Relaxed crystal structures

Zr2CO2 (R-3m), relaxed in r2SCAN+rVV10:
{"group": "R-3m", "cell": {"a": 3.295, "c": 23.178}, "sites": [["Zr", "6c", 0, 0, 0.273], ["C", "3a", 0, 0, 0], ["O", "6c", 0, 0, 0.4328]]}

Zr2CO2 (P-3m1), relaxed in r2SCAN+rVV10:
{"group": "P-3m1", "cell": {"a": 3.445, "c": 92.223}, "sites": [["Zr", "1a", 0, 0, 0], ["Zr", "2d", "1/3", "2/3", 0.0289], ["Zr", "2d", "2/3", "1/3", 0.0578], ["Zr", "2c", 0, 0, 0.0867], ["Zr", "2d", "1/3", "2/3", 0.1155], ["Zr", "2d", "2/3", "1/3", 0.1444], ["Zr", "2c", 0, 0, 0.1733], ["Zr", "2d", "1/3", "2/3", 0.2023], ["Zr", "2d", "2/3", "1/3", 0.2318], ["Zr", "2d", "1/3", "2/3", 0.2654], ["Zr", "2c", 0, 0, 0.2988], ["Zr", "2d", "2/3", "1/3", 0.3324], ["Zr", "2d", "1/3", "2/3", 0.3659], ["Zr", "2c", 0, 0, 0.3994], ["Zr", "2d", "2/3", "1/3", 0.4329], ["Zr", "2d", "1/3", "2/3", 0.4665], ["Zr", "1b", 0, 0, 0.5], ["C", "2d", "2/3", "1/3", 0.0144], ["C", "2c", 0, 0, 0.0433], ["C", "2d", "1/3", "2/3", 0.0722], ["C", "2d", "2/3", "1/3", 0.1011], ["C", "2c", 0, 0, 0.13], ["C", "2d", "1/3", "2/3", 0.1589], ["C", "2d", "2/3", "1/3", 0.1878], ["C", "2c", 0, 0, 0.2168], ["O", "2d", "1/3", "2/3", 0.2404], ["O", "2d", "2/3", "1/3", 0.2566], ["O", "2c", 0, 0, 0.2741], ["O", "2d", "1/3", "2/3", 0.2901], ["O", "2d", "2/3", "1/3", 0.3076], ["O", "2c", 0, 0, 0.3236], ["O", "2d", "1/3", "2/3", 0.3411], ["O", "2d", "2/3", "1/3", 0.3572], ["O", "2c", 0, 0, 0.3746], ["O", "2d", "1/3", "2/3", 0.3907], ["O", "2d", "2/3", "1/3", 0.4082], ["O", "2c", 0, 0, 0.4242], ["O", "2d", "1/3", "2/3", 0.4417], ["O", "2d", "2/3", "1/3", 0.4577], ["O", "2c", 0, 0, 0.4752], ["O", "2d", "1/3", "2/3", 0.4913]]}

Zr2CO2 (P21/m), relaxed in r2SCAN+rVV10:
{"group": "P2_1/m", "cell": {"a": 5.805, "b": 3.391, "c": 49.546, "beta": 88.1}, "sites": [["Zr", "2e", 0.2503, 0.25, 0.0001], ["Zr", "2e", 0.5684, 0.25, 0.0545], ["Zr", "2e", 0.887, 0.25, 0.1089], ["Zr", "2e", 0.2037, 0.25, 0.164], ["Zr", "2e", 0.5265, 0.25, 0.2173], ["Zr", "2e", 0.1857, 0.25, 0.281], ["Zr", "2e", 0.8765, 0.25, 0.3509], ["Zr", "2e", 0.5687, 0.25, 0.4216], ["Zr", "2e", 0.261, 0.25, 0.4926], ["Zr", "2e", 0.9531, 0.25, 0.5636], ["Zr", "2e", 0.6441, 0.25, 0.6348], ["Zr", "2e", 0.3287, 0.25, 0.7061], ["Zr", "2e", 0.99, 0.25, 0.7794], ["Zr", "2e", 0.2964, 0.25, 0.8371], ["Zr", "2e", 0.6148, 0.25, 0.8913], ["Zr", "2e", 0.9323, 0.25, 0.9457], ["C", "2e", 0.9094, 0.25, 0.0273], ["C", "2e", 0.2275, 0.25, 0.0819], ["C", "2e", 0.5467, 0.25, 0.1364], ["C", "2e", 0.8679, 0.25, 0.1918], ["C", "2e", 0.644, 0.25, 0.8102], ["C", "2e", 0.958, 0.25, 0.864], ["C", "2e", 0.2739, 0.25, 0.9185], ["C", "2e", 0.5915, 0.25, 0.9729], ["O", "2e", 0.1999, 0.25, 0.2376], ["O", "2e", 0.5524, 0.25, 0.274], ["O", "2e", 0.8935, 0.25, 0.3084], ["O", "2e", 0.2426, 0.25, 0.3462], ["O", "2e", 0.5868, 0.25, 0.3791], ["O", "2e", 0.935, 0.25, 0.4172], ["O", "2e", 0.2788, 0.25, 0.4501], ["O", "2e", 0.6273, 0.25, 0.4882], ["O", "2e", 0.9709, 0.25, 0.5212], ["O", "2e", 0.3194, 0.25, 0.5592], ["O", "2e", 0.6625, 0.25, 0.5922], ["O", "2e", 1.0102, 0.25, 0.6299], ["O", "2e", 0.3508, 0.25, 0.6632], ["O", "2e", 0.6903, 0.25, 0.6999], ["O", "2e", 1.0235, 0.25, 0.7329], ["O", "2e", 0.3372, 0.25, 0.7664]]}

ZrO2 (P21/m), relaxed in r2SCAN+rVV10:
{"group": "P2_1/m", "cell": {"a": 5.874, "b": 3.482, "c": 3.828, "beta": 116.22}, "sites": [["Zr", "2e", 0.2321, 0.25, 0.9046], ["O", "2e", 0.0634, 0.25, 0.2998], ["O", "2e", 0.5774, 0.25, 0.8406]]}

Zr2CO2 (C2/m), relaxed in r2SCAN+rVV10:
{"group": "C2/m", "cell": {"a": 13.366, "b": 3.319, "c": 8.584, "beta": 95.72}, "sites": [["Zr", "4i", 0.6384, 0, 0.4626], ["Zr", "4i", 0.6654, 0, 0.1039], ["Zr", "4i", 0.9678, 0, 0.1931], ["C", "4i", 0.1319, 0, 0.2617], ["C", "2b", 0, 0.5, 0], ["O", "4i", 0.8221, 0, 0.0705], ["O", "4i", 0.8034, 0, 0.4163], ["O", "4i", 0.4654, 0, 0.3536]]}

Zr2CO2 (P21/m), relaxed in r2SCAN+rVV10:
{"group": "P2_1/m", "cell": {"a": 5.827, "b": 3.394, "c": 24.591, "beta": 91.3}, "sites": [["Zr", "2e", 0.0518, 0.25, 0.129], ["Zr", "2e", 0.0717, 0.25, 0.3914], ["Zr", "2e", 0.0999, 0.25, 0.7184], ["Zr", "2e", 0.3834, 0.25, 0.2755], ["Zr", "2e", 0.4271, 0.25, 0.6111], ["Zr", "2e", 0.4355, 0.25, 0.8461], ["Zr", "2e", 0.7412, 0.25, 0.9866], ["Zr", "2e", 0.7481, 0.25, 0.5004], ["C", "2e", 0.0851, 0.25, 0.5558], ["C", "2e", 0.4075, 0.25, 0.446], ["C", "2e", 0.7273, 0.25, 0.3375], ["C", "2e", 0.7596, 0.25, 0.667], ["O", "2e", 0.0319, 0.25, 0.0425], ["O", "2e", 0.038, 0.25, 0.2493], ["O", "2e", 0.0695, 0.25, 0.8315], ["O", "2e", 0.3543, 0.25, 0.1822], ["O", "2e", 0.376, 0.25, 0.9757], ["O", "2e", 0.4238, 0.25, 0.7589], ["O", "2e", 0.6911, 0.25, 0.116], ["O", "2e", 0.7263, 0.25, 0.9007]]}
